Relaxed structures from a DFT study of H2O adsorbed on bare GaSb(110)

They can include metastable forms and reference structures, such as a clean host or a free molecule. Learned potentials proposed many of the starting structures, and made any amorphous part.

A slab (Ga30H2OSb30), relaxed in r2SCAN+rVV10 with the first 24 atoms held:
63
Lattice="12.9496 0 0 0 12.209 0 0 0 26" pbc="T T F"
Sb 2.157 4.775 5.002
Sb 6.475 4.777 5
Sb 10.793 4.775 5.002
Sb 2.159 10.876 5
Sb 6.475 10.875 5.001
Sb 10.791 10.876 5
Ga 0 3.484 5.759
Ga 4.317 3.487 5.758
Ga 8.633 3.487 5.758
Ga 0 9.585 5.756
Ga 4.316 9.586 5.758
Ga 8.633 9.586 5.758
Sb 0 1.48 7.437
Sb 4.318 1.482 7.436
Sb 8.632 1.482 7.436
Ga 2.156 6.043 7.356
Ga 6.475 6.041 7.355
Ga 10.794 6.043 7.356
Sb 0 7.59 7.443
Sb 4.316 7.584 7.438
Sb 8.634 7.584 7.438
Ga 2.16 12.147 7.351
Ga 6.475 12.145 7.352
Ga 10.789 12.147 7.351
Ga 4.312 3.05 9.572
Ga 8.634 3.037 9.588
Ga 12.948 3.036 9.59
Sb 2.152 4.585 9.594
Sb 6.477 4.582 9.59
Sb 10.789 4.585 9.594
Ga 0.004 9.136 9.597
Ga 4.313 9.131 9.591
Ga 8.642 9.14 9.585
Sb 2.159 10.679 9.584
Sb 6.478 10.669 9.575
Sb 10.797 10.684 9.588
Sb 0.007 1.484 11.743
Sb 4.314 1.498 11.697
Sb 8.631 1.485 11.741
Sb 0.013 7.576 11.747
Sb 4.31 7.565 11.737
Sb 8.625 7.602 11.746
Ga 6.481 6.04 11.829
Ga 10.789 6.056 11.829
Ga 2.17 12.153 11.807
Ga 6.459 12.162 11.776
Ga 10.793 12.158 11.814
Ga 2.16 6.005 11.862
Ga 0.027 3.479 13.438
Ga 8.65 3.492 13.421
Ga 4.28 9.572 13.401
Ga 8.64 9.61 13.426
Ga 12.936 9.586 13.415
Ga 4.355 3.301 13.604
Sb 6.438 10.88 14.13
Sb 2.198 4.728 14.199
Sb 6.49 4.772 14.162
Sb 10.811 4.773 14.173
Sb 2.145 10.883 14.166
Sb 10.792 10.9 14.18
H 4.988 1.056 14.994
O 4.522 1.875 15.248
H 5.025 2.24 15.986
